Relaxed point defects in Re3Mo4W4Si22 (C2/m)

Each is one defect in a periodic cell, named by the atoms that it adds and removes. Nearby atoms may have rearranged, and its site needn't be the most stable one. Unless it was free, the lattice is the bulk crystal's, which may come from another functional.

One interstitial H atom (HMo8Re6Si44W8), relaxed in r2SCAN with the lattice free:
67
Lattice="-0.0006 -7.806 -0.0001 -6.2758 -11.7096 -6.9014 3.7726 -23.418 -13.8102" pbc="T T T"
Re -1.879 -35.129 -17.58
Si -1.861 -32.527 -17.576
Si -1.863 -29.933 -17.576
Si 0.022 -33.832 -16.326
Mo 0.029 -31.228 -16.325
Si 0.02 -28.625 -16.327
Si -3.127 -33.834 -15.696
W -3.134 -31.229 -15.7
Si -3.129 -28.627 -15.693
Si 1.9 -32.51 -15.093
Si 1.888 -29.934 -15.068
W 1.9 -27.325 -15.076
Mo -1.269 -27.332 -14.468
Si -1.245 -24.703 -14.465
Si -1.24 -29.938 -14.442
Si 0.652 -28.642 -13.187
Si 0.775 -25.984 -13.21
Mo 0.668 -23.43 -13.17
H -0.906 -26.453 -12.885
Si -2.511 -28.644 -12.56
W -2.514 -23.433 -12.551
Si -2.629 -26.001 -12.532
W 2.524 -27.325 -11.928
Si 2.542 -24.707 -11.91
Si 2.523 -22.125 -11.93
Si -0.622 -24.703 -11.28
Si -0.626 -22.129 -11.305
Mo -0.634 -19.525 -11.3
Si -3.771 -24.708 -10.651
Si -3.762 -22.126 -10.672
Re -3.78 -19.52 -10.682
Re 1.276 -23.423 -10.036
Si 1.26 -20.819 -10.049
Si 1.26 -18.222 -10.048
Mo -1.869 -23.422 -9.416
Si -1.879 -20.819 -9.416
Si -1.878 -18.222 -9.416
Si -5.015 -20.819 -8.784
Si -5.015 -18.222 -8.785
W -5.022 -15.615 -8.789
W 0.005 -19.518 -8.179
Si -0.012 -16.914 -8.163
Si -0.01 -14.322 -8.162
Mo -3.157 -19.519 -7.554
Si -3.131 -16.91 -7.535
Si -3.13 -14.322 -7.536
Si 1.884 -18.223 -6.914
Si -6.268 -16.915 -6.905
Re 1.886 -15.617 -6.912
Si -6.262 -14.317 -6.904
Si 1.868 -12.999 -6.93
Re -6.266 -11.713 -6.904
Si -1.258 -18.226 -6.282
Mo -1.228 -15.616 -6.267
Si -1.259 -13.005 -6.282
Si -4.374 -13.007 -5.654
Si -4.376 -10.419 -5.655
W -4.393 -15.616 -5.643
Si 0.617 -14.315 -5.031
W 0.633 -11.713 -5.028
Si 0.624 -9.11 -5.031
Si -2.51 -14.319 -4.401
Mo -2.518 -11.713 -4.399
Si -2.509 -9.107 -4.402
Si -0.625 -13.01 -3.148
Si -0.625 -10.418 -3.148
Re -0.602 -7.809 -3.143
